Relaxed surfaces of Y5Si3N9 (Cmce)

Miller indices refer to the conventional cell with roughly a = 10.4 Å, b = 11.0 Å, c = 15.4 Å. A slab's termination, or an adsorbate's site, needn't be the most stable one. Unless it was free, the lattice is the bulk crystal's, which may come from another functional.

A (101) slab with S added as an adsorbate (N72SSi24Y40), relaxed in HSE06+D4 with the first 92 atoms held:
137
Lattice="10.9132 0 0 0 18.4452 0 0 0 24.6861" pbc="T T F"
N 9.164 5.046 6.698
N 1.75 14.268 6.698
Y 5.458 1.746 6.752
Y 5.455 10.969 6.752
Si 8.139 6.173 7.257
Si 2.774 15.395 7.257
Y 0.174 6.991 7.554
Y 10.74 16.214 7.554
N 7.091 0.828 7.815
Y 8.759 3.091 7.788
N 1.683 5.38 7.829
N 8.688 7.668 7.794
N 3.823 10.051 7.815
Y 2.154 12.314 7.788
N 9.23 14.603 7.829
N 2.225 16.891 7.794
N 3.95 0.693 7.873
N 6.614 5.827 7.86
N 6.963 9.916 7.873
N 4.299 15.049 7.86
N 4.978 3.41 7.994
N 5.936 12.632 7.994
N 10.743 3.174 8.361
Y 5.642 7.809 8.38
N 0.17 12.396 8.361
Y 5.271 17.032 8.38
Y 2.724 2.772 8.5
Y 8.189 11.994 8.5
Si 5.831 4.628 8.85
N 1.517 8.259 8.78
Si 8.179 9.004 8.781
Si 5.083 13.85 8.85
N 9.396 17.482 8.78
Si 2.734 18.226 8.781
Si 0.516 4.651 8.867
Si 10.397 13.873 8.867
Si 8.145 0.147 9.089
Si 2.768 9.369 9.089
N 1.458 0.708 9.434
N 9.455 9.93 9.434
N 10.516 5.969 9.633
Y 2.873 6.375 9.614
N 0.397 15.192 9.633
Y 8.04 15.598 9.614
Y 5.566 1.39 9.892
N 6.988 3.751 9.912
Y 5.347 10.613 9.892
N 3.925 12.973 9.912
N 8.662 1.54 9.993
N 5.059 5.749 9.961
N 2.251 10.762 9.993
N 5.854 14.971 9.961
N 1.531 4.055 10.117
N 7.041 8.418 10.086
N 3.872 8.484 10.13
N 9.382 13.278 10.117
N 3.872 17.641 10.086
N 7.041 17.707 10.13
Y 8.33 5.885 10.344
Y 2.583 15.108 10.344
Y 10.869 2.151 10.403
Y 0.044 11.373 10.403
N 3.84 2.545 10.668
Y 0 8.046 10.712
N 7.073 11.768 10.668
Y 0 17.269 10.712
Si 8.047 2.852 10.874
Si 2.866 12.075 10.874
Si 2.59 3.505 11.312
Si 8.323 12.728 11.312
N 9.297 3.812 11.518
Y 5.457 7.534 11.474
N 1.616 13.034 11.518
Y 5.457 16.756 11.474
Y 2.873 0.472 11.842
Y 5.413 4.206 11.783
Y 8.04 9.695 11.842
Y 5.5 13.429 11.783
N 6.988 2.302 12.07
N 1.584 7.096 12.056
N 9.329 7.162 12.1
N 3.925 11.525 12.07
N 9.329 16.318 12.056
N 1.584 16.384 12.1
N 10.516 0.608 12.225
N 3.206 4.818 12.193
N 0.397 9.831 12.225
N 7.707 14.04 12.193
N 1.531 2.607 12.274
Y 0.11 4.967 12.294
N 9.382 11.829 12.274
Y 10.803 14.19 12.294
Y 8.121 0.026 12.341
Y 2.818 9.283 12.335
N 7.03 5.731 12.441
N 3.879 14.948 12.412
N 5.853 9.655 12.545
N 5.037 0.437 12.586
Si 2.747 6.27 13.004
Si 8.215 15.448 13.07
Si 0.416 1.726 13.314
Si 5.995 1.724 13.341
Si 8.211 6.579 13.33
N 4.002 7.358 13.283
Si 10.527 10.947 13.323
Si 4.965 10.973 13.332
Si 2.705 15.767 13.322
N 6.932 16.543 13.308
Y 8.235 3.555 13.644
Y 10.828 7.859 13.734
Y 2.64 12.743 13.653
Y 0.119 17.079 13.714
N 5.616 12.469 13.818
N 5.386 3.222 13.867
N 1.33 0.535 14.218
N 10.504 2.951 14.197
N 0.439 12.169 14.196
N 1.531 14.821 14.248
N 7.19 0.945 14.293
N 9.362 5.613 14.26
N 7.625 7.882 14.32
N 9.716 9.742 14.284
N 3.771 10.212 14.307
Y 7.613 12.483 14.344
N 9.27 14.771 14.35
N 1.595 5.844 14.364
N 3.317 17.01 14.353
Y 3.434 3.037 14.519
Y 5.272 8.617 14.61
Y 5.67 17.818 14.634
Si 8.189 9.37 14.85
Si 2.795 0.054 14.879
Y 10.852 4.616 15.443
N 7.142 10.5 15.354
Y -0.001 13.872 15.395
N 3.89 1.083 15.495
S 2.47 5.295 15.833

A (101) slab with S added as an adsorbate (N72SSi24Y40), relaxed in HSE06+D4 with the first 92 atoms held:
137
Lattice="10.9132 0 0 0 18.4452 0 0 0 24.6861" pbc="T T F"
N 9.164 5.046 6.698
N 1.75 14.268 6.698
Y 5.458 1.746 6.752
Y 5.455 10.969 6.752
Si 8.139 6.173 7.257
Si 2.774 15.395 7.257
Y 0.174 6.991 7.554
Y 10.74 16.214 7.554
N 7.091 0.828 7.815
Y 8.759 3.091 7.788
N 1.683 5.38 7.829
N 8.688 7.668 7.794
N 3.823 10.051 7.815
Y 2.154 12.314 7.788
N 9.23 14.603 7.829
N 2.225 16.891 7.794
N 3.95 0.693 7.873
N 6.614 5.827 7.86
N 6.963 9.916 7.873
N 4.299 15.049 7.86
N 4.978 3.41 7.994
N 5.936 12.632 7.994
N 10.743 3.174 8.361
Y 5.642 7.809 8.38
N 0.17 12.396 8.361
Y 5.271 17.032 8.38
Y 2.724 2.772 8.5
Y 8.189 11.994 8.5
Si 5.831 4.628 8.85
N 1.517 8.259 8.78
Si 8.179 9.004 8.781
Si 5.083 13.85 8.85
N 9.396 17.482 8.78
Si 2.734 18.226 8.781
Si 0.516 4.651 8.867
Si 10.397 13.873 8.867
Si 8.145 0.147 9.089
Si 2.768 9.369 9.089
N 1.458 0.708 9.434
N 9.455 9.93 9.434
N 10.516 5.969 9.633
Y 2.873 6.375 9.614
N 0.397 15.192 9.633
Y 8.04 15.598 9.614
Y 5.566 1.39 9.892
N 6.988 3.751 9.912
Y 5.347 10.613 9.892
N 3.925 12.973 9.912
N 8.662 1.54 9.993
N 5.059 5.749 9.961
N 2.251 10.762 9.993
N 5.854 14.971 9.961
N 1.531 4.055 10.117
N 7.041 8.418 10.086
N 3.872 8.484 10.13
N 9.382 13.278 10.117
N 3.872 17.641 10.086
N 7.041 17.707 10.13
Y 8.33 5.885 10.344
Y 2.583 15.108 10.344
Y 10.869 2.151 10.403
Y 0.044 11.373 10.403
N 3.84 2.545 10.668
Y 0 8.046 10.712
N 7.073 11.768 10.668
Y 0 17.269 10.712
Si 8.047 2.852 10.874
Si 2.866 12.075 10.874
Si 2.59 3.505 11.312
Si 8.323 12.728 11.312
N 9.297 3.812 11.518
Y 5.457 7.534 11.474
N 1.616 13.034 11.518
Y 5.457 16.756 11.474
Y 2.873 0.472 11.842
Y 5.413 4.206 11.783
Y 8.04 9.695 11.842
Y 5.5 13.429 11.783
N 6.988 2.302 12.07
N 1.584 7.096 12.056
N 9.329 7.162 12.1
N 3.925 11.525 12.07
N 9.329 16.318 12.056
N 1.584 16.384 12.1
N 10.516 0.608 12.225
N 3.206 4.818 12.193
N 0.397 9.831 12.225
N 7.707 14.04 12.193
N 1.531 2.607 12.274
Y 0.11 4.967 12.294
N 9.382 11.829 12.274
Y 10.803 14.19 12.294
Y 8.103 0.03 12.336
N 7.018 5.744 12.431
Y 2.801 9.267 12.355
N 3.886 14.961 12.436
N 5.065 0.427 12.554
N 5.873 9.654 12.566
Si 2.762 6.256 13.003
Si 8.215 15.447 13.072
Si 0.395 1.715 13.325
Si 5.962 1.746 13.333
Si 8.214 6.561 13.318
N 4.012 7.349 13.281
Si 4.964 10.968 13.329
Si 10.525 10.973 13.307
Si 2.707 15.799 13.331
N 6.941 16.555 13.321
Y 8.29 3.502 13.643
Y 2.651 12.762 13.649
Y 0.083 17.055 13.721
N 5.3 3.236 13.819
Y 10.746 7.957 13.772
N 5.628 12.458 13.816
N 10.515 2.952 14.212
N 9.381 5.569 14.216
N 9.623 9.83 14.249
N 0.448 12.183 14.187
N 1.215 0.497 14.264
N 7.156 0.992 14.309
N 3.771 10.214 14.305
N 1.548 14.844 14.269
N 9.285 14.783 14.349
N 3.309 17.089 14.328
Y 3.324 3.233 14.383
N 1.856 5.489 14.41
N 7.668 7.848 14.354
Y 7.612 12.429 14.355
Y 5.252 8.627 14.634
Y 5.65 17.835 14.602
Si 2.735 0.128 14.852
Si 8.142 9.367 14.866
N 3.771 1.255 15.386
N 7.069 10.455 15.407
Y 0.01 13.88 15.397
Y 10.84 4.675 15.451
S 1.56 6.764 15.647

A (101) slab with H added as an adsorbate (HN72Si24Y40, net moment 1 μB), relaxed in r2SCAN with the first 92 atoms held:
137
Lattice="10.9132 0 0 0 18.4452 0 0 0 24.6861" pbc="T T F"
N 9.164 5.046 6.698
N 1.75 14.268 6.698
Y 5.458 1.746 6.752
Y 5.455 10.969 6.752
Si 8.139 6.173 7.257
Si 2.774 15.395 7.257
Y 0.174 6.991 7.554
Y 10.74 16.214 7.554
N 7.091 0.828 7.815
Y 8.759 3.091 7.788
N 1.683 5.38 7.829
N 8.688 7.668 7.794
N 3.823 10.051 7.815
Y 2.154 12.314 7.788
N 9.23 14.603 7.829
N 2.225 16.891 7.794
N 3.95 0.693 7.873
N 6.614 5.827 7.86
N 6.963 9.916 7.873
N 4.299 15.049 7.86
N 4.978 3.41 7.994
N 5.936 12.632 7.994
N 10.743 3.174 8.361
Y 5.642 7.809 8.38
N 0.17 12.396 8.361
Y 5.271 17.032 8.38
Y 2.724 2.772 8.5
Y 8.189 11.994 8.5
Si 5.831 4.628 8.85
N 1.517 8.259 8.78
Si 8.179 9.004 8.781
Si 5.083 13.85 8.85
N 9.396 17.482 8.78
Si 2.734 18.226 8.781
Si 0.516 4.651 8.867
Si 10.397 13.873 8.867
Si 8.145 0.147 9.089
Si 2.768 9.369 9.089
N 1.458 0.708 9.434
N 9.455 9.93 9.434
N 10.516 5.969 9.633
Y 2.873 6.375 9.614
N 0.397 15.192 9.633
Y 8.04 15.598 9.614
Y 5.566 1.39 9.892
N 6.988 3.751 9.912
Y 5.347 10.613 9.892
N 3.925 12.973 9.912
N 8.662 1.54 9.993
N 5.059 5.749 9.961
N 2.251 10.762 9.993
N 5.854 14.971 9.961
N 1.531 4.055 10.117
N 7.041 8.418 10.086
N 3.872 8.484 10.13
N 9.382 13.278 10.117
N 3.872 17.641 10.086
N 7.041 17.707 10.13
Y 8.33 5.885 10.344
Y 2.583 15.108 10.344
Y 10.869 2.151 10.403
Y 0.044 11.373 10.403
N 3.84 2.545 10.668
Y 0 8.046 10.712
N 7.073 11.768 10.668
Y 0 17.269 10.712
Si 8.047 2.852 10.874
Si 2.866 12.075 10.874
Si 2.59 3.505 11.312
Si 8.323 12.728 11.312
N 9.297 3.812 11.518
Y 5.457 7.534 11.474
N 1.616 13.034 11.518
Y 5.457 16.756 11.474
Y 2.873 0.472 11.842
Y 5.413 4.206 11.783
Y 8.04 9.695 11.842
Y 5.5 13.429 11.783
N 6.988 2.302 12.07
N 1.584 7.096 12.056
N 9.329 7.162 12.1
N 3.925 11.525 12.07
N 9.329 16.318 12.056
N 1.584 16.384 12.1
N 10.516 0.608 12.225
N 3.206 4.818 12.193
N 0.397 9.831 12.225
N 7.707 14.04 12.193
N 1.531 2.607 12.274
Y 0.11 4.967 12.294
N 9.382 11.829 12.274
Y 10.803 14.19 12.294
Y 8.122 18.443 12.301
Y 2.809 9.258 12.351
N 3.927 15.029 12.441
N 7.044 5.716 12.467
N 5.133 0.418 12.596
N 5.838 9.651 12.566
Si 2.699 6.231 13.083
Si 8.215 15.446 13.088
Si 0.358 1.737 13.342
Si 5.929 1.794 13.347
Si 8.213 6.599 13.35
N 3.977 7.334 13.34
Si 10.518 10.939 13.335
Si 4.952 10.975 13.344
Si 2.692 15.781 13.34
N 6.95 16.579 13.348
Y 8.277 3.666 13.63
Y 2.605 12.689 13.708
Y 10.836 7.829 13.759
N 5.627 12.462 13.836
Y 0.085 17.031 13.766
N 5.299 3.27 13.86
N 10.435 2.965 14.191
N 0.421 12.153 14.226
N 1.147 0.535 14.334
N 1.653 5.547 14.349
N 9.389 5.651 14.269
N 7.593 7.871 14.345
N 9.681 9.73 14.269
N 3.746 10.241 14.329
N 1.549 14.817 14.265
N 7.104 1.039 14.408
Y 3.266 3.304 14.402
Y 7.611 12.455 14.429
N 9.289 14.816 14.355
N 3.231 17.1 14.355
Y 5.484 17.75 14.589
Y 5.253 8.624 14.66
Si 2.672 0.158 14.888
Si 8.172 9.352 14.888
N 3.809 1.244 15.313
H 7.26 1.387 15.349
N 7.11 10.466 15.414
Y 0.027 4.661 15.464
Y 10.897 13.881 15.457

A (101) slab with H added as an adsorbate (HN72Si24Y40, net moment 1 μB), relaxed in r2SCAN with the first 92 atoms held:
137
Lattice="10.9132 0 0 0 18.4452 0 0 0 24.6861" pbc="T T F"
N 9.164 5.046 6.698
N 1.75 14.268 6.698
Y 5.458 1.746 6.752
Y 5.455 10.969 6.752
Si 8.139 6.173 7.257
Si 2.774 15.395 7.257
Y 0.174 6.991 7.554
Y 10.74 16.214 7.554
N 7.091 0.828 7.815
Y 8.759 3.091 7.788
N 1.683 5.38 7.829
N 8.688 7.668 7.794
N 3.823 10.051 7.815
Y 2.154 12.314 7.788
N 9.23 14.603 7.829
N 2.225 16.891 7.794
N 3.95 0.693 7.873
N 6.614 5.827 7.86
N 6.963 9.916 7.873
N 4.299 15.049 7.86
N 4.978 3.41 7.994
N 5.936 12.632 7.994
N 10.743 3.174 8.361
Y 5.642 7.809 8.38
N 0.17 12.396 8.361
Y 5.271 17.032 8.38
Y 2.724 2.772 8.5
Y 8.189 11.994 8.5
Si 5.831 4.628 8.85
N 1.517 8.259 8.78
Si 8.179 9.004 8.781
Si 5.083 13.85 8.85
N 9.396 17.482 8.78
Si 2.734 18.226 8.781
Si 0.516 4.651 8.867
Si 10.397 13.873 8.867
Si 8.145 0.147 9.089
Si 2.768 9.369 9.089
N 1.458 0.708 9.434
N 9.455 9.93 9.434
N 10.516 5.969 9.633
Y 2.873 6.375 9.614
N 0.397 15.192 9.633
Y 8.04 15.598 9.614
Y 5.566 1.39 9.892
N 6.988 3.751 9.912
Y 5.347 10.613 9.892
N 3.925 12.973 9.912
N 8.662 1.54 9.993
N 5.059 5.749 9.961
N 2.251 10.762 9.993
N 5.854 14.971 9.961
N 1.531 4.055 10.117
N 7.041 8.418 10.086
N 3.872 8.484 10.13
N 9.382 13.278 10.117
N 3.872 17.641 10.086
N 7.041 17.707 10.13
Y 8.33 5.885 10.344
Y 2.583 15.108 10.344
Y 10.869 2.151 10.403
Y 0.044 11.373 10.403
N 3.84 2.545 10.668
Y 0 8.046 10.712
N 7.073 11.768 10.668
Y 0 17.269 10.712
Si 8.047 2.852 10.874
Si 2.866 12.075 10.874
Si 2.59 3.505 11.312
Si 8.323 12.728 11.312
N 9.297 3.812 11.518
Y 5.457 7.534 11.474
N 1.616 13.034 11.518
Y 5.457 16.756 11.474
Y 2.873 0.472 11.842
Y 5.413 4.206 11.783
Y 8.04 9.695 11.842
Y 5.5 13.429 11.783
N 6.988 2.302 12.07
N 1.584 7.096 12.056
N 9.329 7.162 12.1
N 3.925 11.525 12.07
N 9.329 16.318 12.056
N 1.584 16.384 12.1
N 10.516 0.608 12.225
N 3.206 4.818 12.193
N 0.397 9.831 12.225
N 7.707 14.04 12.193
N 1.531 2.607 12.274
Y 0.11 4.967 12.294
N 9.382 11.829 12.274
Y 10.803 14.19 12.294
Y 8.131 0.038 12.326
Y 2.811 9.262 12.357
N 7.02 5.727 12.454
N 3.93 15.038 12.451
N 5.027 0.378 12.638
N 5.848 9.648 12.573
Si 2.702 6.243 13.079
Si 8.242 15.428 13.077
Si 0.394 1.711 13.324
Si 5.932 1.725 13.343
Si 8.214 6.554 13.347
N 3.977 7.338 13.339
Si 4.952 10.972 13.345
Si 10.522 10.953 13.332
N 6.975 16.544 13.313
Si 2.721 15.806 13.374
Y 8.333 3.5 13.687
Y 2.614 12.715 13.706
N 5.116 3.131 13.82
Y 10.805 7.862 13.751
N 5.631 12.455 13.837
Y 0.076 17.022 13.752
N 1.323 0.515 14.178
N 10.515 2.914 14.247
N 9.386 5.58 14.247
N 0.433 12.17 14.214
N 7.123 0.987 14.347
Y 3.082 3.379 14.278
N 9.668 9.758 14.271
N 3.752 10.231 14.329
N 1.562 14.849 14.282
N 9.317 14.83 14.344
N 1.681 5.517 14.356
N 7.636 7.833 14.367
Y 7.607 12.417 14.449
N 3.35 17.07 14.48
Y 5.756 17.703 14.604
Y 5.265 8.626 14.667
Si 8.173 9.332 14.894
Si 2.718 0.087 14.951
N 7.083 10.424 15.414
Y 0.012 4.678 15.473
Y 10.902 13.891 15.465
N 3.419 1.37 15.716
H 4.306 1.374 16.203

A (101) slab with H added as an adsorbate (HN72Si24Y40, net moment 1 μB), relaxed in HSE06+D4 with the first 92 atoms held:
137
Lattice="10.9132 0 0 0 18.4452 0 0 0 24.6861" pbc="T T F"
N 9.164 5.046 6.698
N 1.75 14.268 6.698
Y 5.458 1.746 6.752
Y 5.455 10.969 6.752
Si 8.139 6.173 7.257
Si 2.774 15.395 7.257
Y 0.174 6.991 7.554
Y 10.74 16.214 7.554
N 7.091 0.828 7.815
Y 8.759 3.091 7.788
N 1.683 5.38 7.829
N 8.688 7.668 7.794
N 3.823 10.051 7.815
Y 2.154 12.314 7.788
N 9.23 14.603 7.829
N 2.225 16.891 7.794
N 3.95 0.693 7.873
N 6.614 5.827 7.86
N 6.963 9.916 7.873
N 4.299 15.049 7.86
N 4.978 3.41 7.994
N 5.936 12.632 7.994
N 10.743 3.174 8.361
Y 5.642 7.809 8.38
N 0.17 12.396 8.361
Y 5.271 17.032 8.38
Y 2.724 2.772 8.5
Y 8.189 11.994 8.5
Si 5.831 4.628 8.85
N 1.517 8.259 8.78
Si 8.179 9.004 8.781
Si 5.083 13.85 8.85
N 9.396 17.482 8.78
Si 2.734 18.226 8.781
Si 0.516 4.651 8.867
Si 10.397 13.873 8.867
Si 8.145 0.147 9.089
Si 2.768 9.369 9.089
N 1.458 0.708 9.434
N 9.455 9.93 9.434
N 10.516 5.969 9.633
Y 2.873 6.375 9.614
N 0.397 15.192 9.633
Y 8.04 15.598 9.614
Y 5.566 1.39 9.892
N 6.988 3.751 9.912
Y 5.347 10.613 9.892
N 3.925 12.973 9.912
N 8.662 1.54 9.993
N 5.059 5.749 9.961
N 2.251 10.762 9.993
N 5.854 14.971 9.961
N 1.531 4.055 10.117
N 7.041 8.418 10.086
N 3.872 8.484 10.13
N 9.382 13.278 10.117
N 3.872 17.641 10.086
N 7.041 17.707 10.13
Y 8.33 5.885 10.344
Y 2.583 15.108 10.344
Y 10.869 2.151 10.403
Y 0.044 11.373 10.403
N 3.84 2.545 10.668
Y 0 8.046 10.712
N 7.073 11.768 10.668
Y 0 17.269 10.712
Si 8.047 2.852 10.874
Si 2.866 12.075 10.874
Si 2.59 3.505 11.312
Si 8.323 12.728 11.312
N 9.297 3.812 11.518
Y 5.457 7.534 11.474
N 1.616 13.034 11.518
Y 5.457 16.756 11.474
Y 2.873 0.472 11.842
Y 5.413 4.206 11.783
Y 8.04 9.695 11.842
Y 5.5 13.429 11.783
N 6.988 2.302 12.07
N 1.584 7.096 12.056
N 9.329 7.162 12.1
N 3.925 11.525 12.07
N 9.329 16.318 12.056
N 1.584 16.384 12.1
N 10.516 0.608 12.225
N 3.206 4.818 12.193
N 0.397 9.831 12.225
N 7.707 14.04 12.193
N 1.531 2.607 12.274
Y 0.11 4.967 12.294
N 9.382 11.829 12.274
Y 10.803 14.19 12.294
Y 8.109 0.007 12.28
Y 2.812 9.257 12.329
N 3.919 15.022 12.428
N 7.046 5.718 12.451
N 5.837 9.65 12.54
N 5.139 0.407 12.559
Si 2.696 6.233 13.068
Si 8.214 15.45 13.074
Si 0.352 1.746 13.331
Si 5.918 1.79 13.33
Si 8.213 6.604 13.333
N 3.977 7.337 13.311
Si 10.519 10.926 13.325
Si 4.962 10.973 13.328
Si 2.687 15.774 13.323
N 6.944 16.573 13.327
Y 8.283 3.695 13.599
Y 10.846 7.81 13.74
Y 2.612 12.681 13.672
Y 0.082 17.056 13.728
N 5.299 3.27 13.838
N 5.626 12.467 13.809
N 10.422 2.975 14.161
N 0.416 12.157 14.209
N 1.547 14.802 14.25
N 1.128 0.529 14.327
N 1.634 5.558 14.317
N 9.384 5.656 14.251
N 7.583 7.893 14.306
N 9.714 9.707 14.271
N 3.756 10.235 14.306
N 9.286 14.799 14.347
N 3.217 17.09 14.341
N 7.072 0.996 14.386
Y 3.269 3.317 14.375
Y 7.617 12.479 14.353
Y 5.472 17.754 14.542
Y 5.253 8.62 14.605
Si 2.663 0.157 14.836
Si 8.184 9.365 14.843
N 3.807 1.242 15.215
H 7.3 1.391 15.291
N 7.154 10.51 15.347
Y 0.036 4.658 15.441
Y 0 13.871 15.404

A (101) slab with CO added as an adsorbate (CN72OSi24Y40), relaxed in r2SCAN with the first 92 atoms held:
138
Lattice="10.9132 0 0 0 18.4452 0 0 0 24.6861" pbc="T T F"
N 9.164 5.046 6.698
N 1.75 14.268 6.698
Y 5.458 1.746 6.752
Y 5.455 10.969 6.752
Si 8.139 6.173 7.257
Si 2.774 15.395 7.257
Y 0.174 6.991 7.554
Y 10.74 16.214 7.554
N 7.091 0.828 7.815
Y 8.759 3.091 7.788
N 1.683 5.38 7.829
N 8.688 7.668 7.794
N 3.823 10.051 7.815
Y 2.154 12.314 7.788
N 9.23 14.603 7.829
N 2.225 16.891 7.794
N 3.95 0.693 7.873
N 6.614 5.827 7.86
N 6.963 9.916 7.873
N 4.299 15.049 7.86
N 4.978 3.41 7.994
N 5.936 12.632 7.994
N 10.743 3.174 8.361
Y 5.642 7.809 8.38
N 0.17 12.396 8.361
Y 5.271 17.032 8.38
Y 2.724 2.772 8.5
Y 8.189 11.994 8.5
Si 5.831 4.628 8.85
N 1.517 8.259 8.78
Si 8.179 9.004 8.781
Si 5.083 13.85 8.85
N 9.396 17.482 8.78
Si 2.734 18.226 8.781
Si 0.516 4.651 8.867
Si 10.397 13.873 8.867
Si 8.145 0.147 9.089
Si 2.768 9.369 9.089
N 1.458 0.708 9.434
N 9.455 9.93 9.434
N 10.516 5.969 9.633
Y 2.873 6.375 9.614
N 0.397 15.192 9.633
Y 8.04 15.598 9.614
Y 5.566 1.39 9.892
N 6.988 3.751 9.912
Y 5.347 10.613 9.892
N 3.925 12.973 9.912
N 8.662 1.54 9.993
N 5.059 5.749 9.961
N 2.251 10.762 9.993
N 5.854 14.971 9.961
N 1.531 4.055 10.117
N 7.041 8.418 10.086
N 3.872 8.484 10.13
N 9.382 13.278 10.117
N 3.872 17.641 10.086
N 7.041 17.707 10.13
Y 8.33 5.885 10.344
Y 2.583 15.108 10.344
Y 10.869 2.151 10.403
Y 0.044 11.373 10.403
N 3.84 2.545 10.668
Y 0 8.046 10.712
N 7.073 11.768 10.668
Y 0 17.269 10.712
Si 8.047 2.852 10.874
Si 2.866 12.075 10.874
Si 2.59 3.505 11.312
Si 8.323 12.728 11.312
N 9.297 3.812 11.518
Y 5.457 7.534 11.474
N 1.616 13.034 11.518
Y 5.457 16.756 11.474
Y 2.873 0.472 11.842
Y 5.413 4.206 11.783
Y 8.04 9.695 11.842
Y 5.5 13.429 11.783
N 6.988 2.302 12.07
N 1.584 7.096 12.056
N 9.329 7.162 12.1
N 3.925 11.525 12.07
N 9.329 16.318 12.056
N 1.584 16.384 12.1
N 10.516 0.608 12.225
N 3.206 4.818 12.193
N 0.397 9.831 12.225
N 7.707 14.04 12.193
N 1.531 2.607 12.274
Y 0.11 4.967 12.294
N 9.382 11.829 12.274
Y 10.803 14.19 12.294
Y 8.125 0.063 12.338
Y 2.795 9.267 12.361
N 7.036 5.722 12.492
N 3.911 15.016 12.496
N 5.04 0.39 12.626
N 5.854 9.661 12.574
Si 2.701 6.255 13.065
Si 8.231 15.436 13.077
Si 0.359 1.719 13.328
N 3.984 7.344 13.33
Si 10.538 10.937 13.34
N 6.959 16.536 13.331
Si 5.949 1.737 13.351
Si 8.238 6.569 13.374
Si 4.949 10.976 13.351
Si 2.71 15.851 13.376
Y 8.304 3.589 13.683
Y 2.665 12.773 13.682
N 5.17 3.149 13.848
Y 10.831 7.774 13.781
N 5.603 12.474 13.843
Y 0.03 17.024 13.751
N 10.461 2.961 14.156
N 0.443 12.192 14.202
N 1.117 0.486 14.299
N 7.137 0.96 14.331
Y 3.113 3.46 14.282
N 1.661 5.577 14.322
N 9.435 5.631 14.291
N 9.753 9.733 14.327
N 3.762 10.229 14.339
N 1.558 14.891 14.317
N 7.641 7.88 14.359
Y 7.609 12.466 14.39
N 9.291 14.804 14.368
N 3.305 17.169 14.433
Y 5.286 8.617 14.64
Y 5.735 17.738 14.611
Si 2.606 0.155 14.933
Si 8.222 9.364 14.895
N 7.166 10.496 15.405
Y 0.016 13.884 15.438
Y 0.178 4.523 15.501
N 3.231 1.337 15.9
O 1.992 3.212 16.3
C 2.502 2.081 16.793

A (101) slab with CO added as an adsorbate (CN72OSi24Y40), relaxed in r2SCAN with the first 92 atoms held:
138
Lattice="10.9132 0 0 0 18.4452 0 0 0 24.6861" pbc="T T F"
N 9.164 5.046 6.698
N 1.75 14.268 6.698
Y 5.458 1.746 6.752
Y 5.455 10.969 6.752
Si 8.139 6.173 7.257
Si 2.774 15.395 7.257
Y 0.174 6.991 7.554
Y 10.74 16.214 7.554
N 7.091 0.828 7.815
Y 8.759 3.091 7.788
N 1.683 5.38 7.829
N 8.688 7.668 7.794
N 3.823 10.051 7.815
Y 2.154 12.314 7.788
N 9.23 14.603 7.829
N 2.225 16.891 7.794
N 3.95 0.693 7.873
N 6.614 5.827 7.86
N 6.963 9.916 7.873
N 4.299 15.049 7.86
N 4.978 3.41 7.994
N 5.936 12.632 7.994
N 10.743 3.174 8.361
Y 5.642 7.809 8.38
N 0.17 12.396 8.361
Y 5.271 17.032 8.38
Y 2.724 2.772 8.5
Y 8.189 11.994 8.5
Si 5.831 4.628 8.85
N 1.517 8.259 8.78
Si 8.179 9.004 8.781
Si 5.083 13.85 8.85
N 9.396 17.482 8.78
Si 2.734 18.226 8.781
Si 0.516 4.651 8.867
Si 10.397 13.873 8.867
Si 8.145 0.147 9.089
Si 2.768 9.369 9.089
N 1.458 0.708 9.434
N 9.455 9.93 9.434
N 10.516 5.969 9.633
Y 2.873 6.375 9.614
N 0.397 15.192 9.633
Y 8.04 15.598 9.614
Y 5.566 1.39 9.892
N 6.988 3.751 9.912
Y 5.347 10.613 9.892
N 3.925 12.973 9.912
N 8.662 1.54 9.993
N 5.059 5.749 9.961
N 2.251 10.762 9.993
N 5.854 14.971 9.961
N 1.531 4.055 10.117
N 7.041 8.418 10.086
N 3.872 8.484 10.13
N 9.382 13.278 10.117
N 3.872 17.641 10.086
N 7.041 17.707 10.13
Y 8.33 5.885 10.344
Y 2.583 15.108 10.344
Y 10.869 2.151 10.403
Y 0.044 11.373 10.403
N 3.84 2.545 10.668
Y 0 8.046 10.712
N 7.073 11.768 10.668
Y 0 17.269 10.712
Si 8.047 2.852 10.874
Si 2.866 12.075 10.874
Si 2.59 3.505 11.312
Si 8.323 12.728 11.312
N 9.297 3.812 11.518
Y 5.457 7.534 11.474
N 1.616 13.034 11.518
Y 5.457 16.756 11.474
Y 2.873 0.472 11.842
Y 5.413 4.206 11.783
Y 8.04 9.695 11.842
Y 5.5 13.429 11.783
N 6.988 2.302 12.07
N 1.584 7.096 12.056
N 9.329 7.162 12.1
N 3.925 11.525 12.07
N 9.329 16.318 12.056
N 1.584 16.384 12.1
N 10.516 0.608 12.225
N 3.206 4.818 12.193
N 0.397 9.831 12.225
N 7.707 14.04 12.193
N 1.531 2.607 12.274
Y 0.11 4.967 12.294
N 9.382 11.829 12.274
Y 10.803 14.19 12.294
Y 8.125 0.055 12.352
Y 2.798 9.26 12.361
N 7.039 5.728 12.478
N 3.918 15.036 12.491
N 5.855 9.652 12.582
N 5.011 0.404 12.666
Si 2.702 6.239 13.074
Si 8.223 15.441 13.083
Si 0.42 1.703 13.296
N 3.978 7.339 13.342
Si 10.528 10.932 13.337
Si 4.951 10.975 13.35
N 6.955 16.551 13.338
Si 5.952 1.754 13.364
Si 8.242 6.546 13.374
Si 2.708 15.817 13.41
Y 8.306 3.537 13.686
Y 2.631 12.731 13.69
Y 0.095 17.08 13.716
N 5.229 3.213 13.83
Y 10.816 7.79 13.773
N 5.621 12.464 13.837
N 1.419 0.486 14.005
N 10.479 2.872 14.196
N 0.43 12.16 14.224
N 7.139 0.984 14.344
Y 3.186 3.431 14.321
N 9.453 5.584 14.28
N 9.722 9.725 14.3
N 3.759 10.231 14.338
N 1.529 14.829 14.279
N 1.694 5.516 14.355
N 7.655 7.838 14.394
Y 7.624 12.459 14.383
N 9.259 14.77 14.372
Y 5.285 8.618 14.644
N 3.282 17.037 14.591
Y 5.69 17.764 14.616
Si 8.208 9.341 14.903
Si 2.594 0.044 15.106
N 7.151 10.472 15.412
Y 10.905 13.876 15.436
Y 0.156 4.47 15.481
N 3.64 1.382 15.588
C 2.478 1.554 16.253
O 1.998 2.759 16.418
